Relaxed structures: C2/m CuAl(11-2) on F-43m AlSb(110)

1 cell of CuAl(11-2) on 2 of AlSb(110), with [1-10] along [001]; the film is strained by +2.1% and −2.2% in the plane and +0.3% along its normal. The learned potential PET-MAD placed the film on the substrate, for up to three pairs of terminations. DFT then relaxed up to 6 Å on each side of the interface, with the rest of the substrate held and the rest of the film rigid, and the same atoms of each slab alone.

The strained slab of C2/m CuAl(11-2) alone (25 Al and 25 Cu atoms), relaxed in r2SCAN+rVV10:
50
Lattice="0 6.1652 0 -8.7189 0 0 0 0 25.6" pbc="T T F"
Cu -2.681 3.258 7.037
Al -1.254 1.383 7.291
Al -5.101 3.417 7.349
Al -0.33 3.904 7.362
Cu -7.405 1.969 7.463
Cu -3.807 1.223 7.719
Al -5.919 6.092 7.795
Al -2.565 5.322 8.168
Cu -8.438 6.068 8.308
Cu -7.024 4.078 8.767
Cu -5.701 2.05 9.388
Al -3.04 2.82 9.47
Al -8.22 2.082 9.784
Cu -1.638 0.744 9.903
Al -4.207 0.341 10.063
Al -0.225 4.763 10.349
Cu -6.756 6.071 10.275
Al -5.311 4.005 10.739
Cu -2.748 4.786 10.814
Cu -1.302 2.788 11.376
Cu -8.623 0.783 11.89
Al -6.053 1.566 11.941
Al -2.431 0.807 12.328
Cu -4.584 5.64 12.459
Al -7.156 5.225 12.616
Cu -1.012 4.809 12.772
Al -3.164 3.475 12.902
Al -8.293 2.735 13.293
Cu -5.712 3.499 13.326
Cu -4.292 1.496 13.852
Cu -2.861 5.649 14.38
Al -0.273 0.278 14.455
Al -5.397 5.686 14.862
Cu -7.575 4.356 14.965
Al -1.378 3.982 15.17
Cu -3.964 3.511 15.265
Al -6.128 2.18 15.411
Al -2.514 1.467 15.731
Cu -8.664 2.209 15.827
Cu -7.322 0.177 16.432
Cu -5.841 4.365 16.896
Al -3.288 5.152 16.915
Cu -1.859 3.092 17.457
Al -8.287 4.244 17.492
Cu -6.851 2.26 17.762
Al -4.331 2.812 17.829
Al -5.334 0.369 17.914
Al -0.359 1.093 18.047
Cu -2.886 0.974 18.195
Cu -1.48 5.21 18.549

The interface (47 Al, 25 Cu and 22 Sb atoms), relaxed in r2SCAN+rVV10:
94
Lattice="0 6.1652 0 -8.7189 0 0 0 0 50.4" pbc="T T F"
Sb -6.543 1.735 7.678
Sb -2.184 1.735 7.678
Al -4.366 0.486 8.488
Al -0.007 0.486 8.488
Al -6.537 3.056 10.006
Al -2.177 3.056 10.006
Sb -8.717 4.606 10.144
Sb -4.357 4.606 10.144
Al -4.36 0.02 12.304
Al -0.001 0.02 12.304
Sb -6.538 1.57 12.258
Sb -2.178 1.57 12.258
Al -6.539 3.083 14.461
Al -2.18 3.083 14.461
Sb -4.359 4.624 14.461
Sb 0 4.624 14.461
Al -4.359 0 16.641
Al 0 0 16.641
Sb -6.539 1.541 16.641
Sb -2.18 1.541 16.641
Al -6.539 3.083 18.82
Al -2.18 3.083 18.82
Sb -4.359 4.624 18.82
Sb 0 4.624 18.82
Al -4.359 0 21
Al 0 0 21
Sb -6.539 1.541 21
Sb -2.18 1.541 21
Al -6.539 3.083 23.18
Al -2.18 3.083 23.18
Sb -4.359 4.624 23.18
Sb 0 4.624 23.18
Sb -6.512 1.495 25.285
Sb -2.223 1.541 25.331
Al -0.017 0.039 25.358
Al -4.36 6.11 25.407
Al -6.543 3.073 27.389
Al -2.266 3.156 27.443
Sb -0.012 4.568 27.477
Sb -4.427 4.709 27.708
Sb -6.702 1.496 29.542
Sb -2.198 1.472 29.462
Al -8.218 5.256 29.991
Al -4.317 6.056 30.183
Cu -0.237 1.173 31.04
Cu -7.637 3.18 31.451
Al -5.094 2.485 31.639
Al -1.556 3.216 31.636
Cu -3.681 4.478 32.005
Al -6.157 4.89 32.122
Al -2.191 0.334 32.402
Cu -0.019 5.263 32.357
Cu -4.722 0.438 32.903
Al -7.279 1.208 32.937
Cu -3.248 2.376 33.417
Cu -1.868 4.359 33.929
Al -7.982 3.613 34.041
Al -4.392 4.369 34.429
Cu -6.559 5.677 34.566
Al -0.412 6.092 34.72
Cu -2.961 0.348 34.866
Al -5.112 1.69 35.023
Cu -7.672 1.666 35.429
Al -1.519 2.428 35.378
Cu -6.226 3.657 35.997
Al -2.212 4.882 36.584
Cu -4.797 5.646 36.551
Al -7.345 5.623 36.972
Cu -0.779 0.791 37.104
Al -3.351 1.205 37.26
Cu -5.926 1.621 37.417
Al -8.078 2.955 37.547
Al -4.489 3.696 37.937
Cu -1.893 2.928 37.967
Cu -0.49 4.934 38.498
Cu -7.776 0.787 39.025
Al -5.197 6.16 39.117
Al -1.577 0.744 39.52
Cu -3.759 2.068 39.58
Al -6.302 2.477 39.789
Cu -0.156 2.892 39.941
Al -2.306 4.239 40.07
Al -7.465 4.954 40.35
Cu -4.834 4.209 40.456
Cu -3.507 0.086 41.093
Cu -2.071 2.068 41.539
Al -7.976 1.296 41.642
Al -4.572 2.111 42.05
Cu -6.716 3.377 42.121
Cu -3.121 4.152 42.395
Al -5.47 5.61 42.435
Al -0.535 3.566 42.497
Al -1.476 6.059 42.498
Cu -7.849 5.432 42.822

The strained slab of C2/m CuAl(11-2) alone (25 Al and 25 Cu atoms), relaxed in r2SCAN+rVV10:
50
Lattice="0 6.1652 0 -8.7189 0 0 0 0 25.6" pbc="T T F"
Cu -0.381 1.278 7.029
Cu -7.696 3.202 7.381
Al -1.506 3.332 7.484
Al -5.246 2.563 7.622
Al -6.233 5.038 7.69
Cu -3.737 4.474 7.817
Al -2.279 0.286 8.088
Cu -0.001 5.309 8.091
Al -7.289 1.183 8.64
Cu -4.732 0.418 8.675
Cu -3.258 2.397 9.133
Cu -1.913 4.407 9.749
Al -8.043 3.671 9.826
Al -4.445 4.389 10.171
Cu -6.596 5.714 10.323
Al -0.463 0.012 10.409
Cu -2.997 0.404 10.606
Al -5.168 1.729 10.732
Al -1.565 2.478 11.13
Cu -7.702 1.706 11.191
Cu -6.261 3.697 11.754
Al -2.26 4.932 12.31
Cu -4.844 5.696 12.278
Al -7.392 5.674 12.699
Cu -0.826 0.841 12.83
Al -3.398 1.256 12.987
Cu -5.973 1.672 13.143
Al -8.126 3.006 13.273
Cu -1.941 2.978 13.694
Al -4.536 3.746 13.664
Cu -0.537 4.984 14.225
Al -5.244 0.046 14.843
Cu -7.823 0.837 14.752
Al -1.624 0.795 15.247
Cu -3.806 2.119 15.306
Al -6.349 2.527 15.516
Cu -0.203 2.943 15.668
Al -2.353 4.29 15.797
Al -7.512 5.005 16.076
Cu -4.881 4.26 16.182
Cu -3.554 0.136 16.82
Cu -2.118 2.119 17.266
Al -8.023 1.346 17.369
Al -4.619 2.161 17.777
Cu -6.763 3.427 17.847
Cu -3.168 4.203 18.122
Al -0.582 3.616 18.224
Al -5.517 5.66 18.162
Al -1.524 6.11 18.224
Cu -7.896 5.483 18.549

The interface (47 Al, 25 Cu and 22 Sb atoms), relaxed in r2SCAN+rVV10:
94
Lattice="0 6.1652 0 -8.7189 0 0 0 0 50.4" pbc="T T F"
Sb -6.543 1.735 7.663
Sb -2.184 1.735 7.663
Al -4.366 0.486 8.473
Al -0.007 0.486 8.473
Al -6.537 3.056 9.991
Al -2.177 3.056 9.991
Sb -8.717 4.606 10.129
Sb -4.357 4.606 10.129
Sb -6.538 1.57 12.244
Sb -2.178 1.57 12.244
Al -4.36 0.02 12.289
Al -0.001 0.02 12.289
Al -6.539 3.083 14.446
Al -2.18 3.083 14.446
Sb -4.359 4.624 14.446
Sb 0 4.624 14.446
Al -4.359 0 16.626
Al 0 0 16.626
Sb -6.539 1.541 16.626
Sb -2.18 1.541 16.626
Al -6.539 3.083 18.805
Al -2.18 3.083 18.805
Sb -4.359 4.624 18.805
Sb 0 4.624 18.805
Al -4.359 0 20.985
Al 0 0 20.985
Sb -6.539 1.541 20.985
Sb -2.18 1.541 20.985
Al -6.539 3.083 23.165
Al -2.18 3.083 23.165
Sb -4.359 4.624 23.165
Sb 0 4.624 23.165
Al -8.702 0.036 25.332
Sb -6.508 1.536 25.319
Sb -2.206 1.501 25.283
Al -4.372 6.112 25.389
Al -2.172 3.154 27.334
Al -6.55 3.123 27.443
Sb -8.703 4.633 27.485
Sb -4.357 4.647 27.65
Sb -2.137 1.527 29.431
Sb -6.786 1.46 29.51
Al -4.501 0.143 29.839
Al -0.201 5.723 29.933
Cu -2.478 5.325 30.794
Cu -1.089 3.251 31.183
Cu -8.259 1.245 31.808
Al -5.78 1.887 32.027
Al -2.083 1.301 32.265
Cu -4.345 5.994 32.294
Al -6.815 5.564 32.443
Cu -0.622 5.235 32.492
Al -2.927 3.933 32.738
Al -7.96 3.184 33.15
Cu -5.394 3.898 33.308
Cu -3.936 1.914 33.754
Al -8.618 0.675 34.295
Cu -2.545 6.063 34.257
Al -5.06 6.076 34.717
Cu -7.243 4.777 34.906
Al -1.06 4.359 34.974
Cu -3.607 3.92 35.209
Al -5.801 2.604 35.334
Al -2.159 1.838 35.684
Cu -8.345 2.618 35.719
Cu -6.9 0.635 36.279
Cu -5.469 4.803 36.849
Al -2.885 5.567 36.882
Al -8.018 4.826 37.271
Cu -1.452 3.493 37.402
Al -4.024 3.079 37.559
Cu -6.598 2.662 37.715
Al -0.032 1.328 37.845
Al -5.127 0.567 38.216
Cu -2.561 1.351 38.263
Cu -1.156 5.511 38.762
Cu -8.426 3.491 39.335
Al -5.912 4.311 39.425
Al -2.235 3.528 39.813
Cu -4.426 2.218 39.857
Al -6.987 1.722 40.049
Cu -0.818 1.394 40.236
Al -2.931 0.035 40.38
Cu -5.416 0.1 40.794
Al -8.607 5.346 40.918
Cu -4.191 4.186 41.367
Cu -2.743 2.205 41.845
Al -8.639 2.925 42.014
Cu -7.418 0.788 42.327
Al -5.264 2.138 42.34
Al -6.409 4.633 42.354
Al -2.075 4.41 42.634
Cu -3.714 0.128 42.723
Al -1.172 0.667 42.837

The strained slab of C2/m CuAl(11-2) alone (25 Al and 25 Cu atoms), relaxed in r2SCAN+rVV10:
50
Lattice="0 6.1652 0 -8.7189 0 0 0 0 25.6" pbc="T T F"
Cu -2.315 5.277 6.83
Cu -0.987 3.183 7.378
Cu -8.364 1.168 7.839
Al -2.182 1.202 7.985
Al -5.863 1.764 8.062
Al -6.865 5.482 8.167
Cu -4.327 5.994 8.187
Al -2.944 3.904 8.645
Cu -0.619 5.218 8.595
Al -7.936 3.147 9.104
Cu -5.398 3.902 9.156
Cu -3.945 1.895 9.662
Cu -2.553 6.071 10.198
Al -8.691 0.678 10.294
Al -5.093 6.069 10.593
Cu -7.251 4.78 10.796
Al -1.103 4.319 10.888
Cu -3.651 3.912 11.106
Al -5.829 2.587 11.207
Al -2.211 1.83 11.613
Cu -8.352 2.621 11.675
Cu -6.91 0.624 12.217
Cu -5.498 4.794 12.754
Al -2.913 5.558 12.786
Al -8.046 4.816 13.175
Cu -1.48 3.484 13.306
Al -4.052 3.069 13.463
Cu -6.627 2.653 13.62
Al -0.06 1.319 13.75
Al -5.156 0.558 14.12
Cu -2.589 1.342 14.167
Cu -1.184 5.502 14.667
Cu -8.455 3.482 15.239
Al -5.941 4.302 15.329
Al -2.263 3.518 15.718
Cu -4.454 2.208 15.761
Al -7.016 1.713 15.953
Cu -0.846 1.385 16.14
Al -2.96 0.026 16.284
Cu -5.445 0.091 16.698
Al -8.636 5.336 16.822
Cu -4.22 4.176 17.271
Cu -2.772 2.196 17.75
Al -8.667 2.916 17.918
Cu -7.446 0.779 18.231
Al -5.293 2.129 18.245
Al -6.438 4.623 18.259
Al -2.104 4.4 18.538
Cu -3.743 0.119 18.627
Al -1.2 0.658 18.741
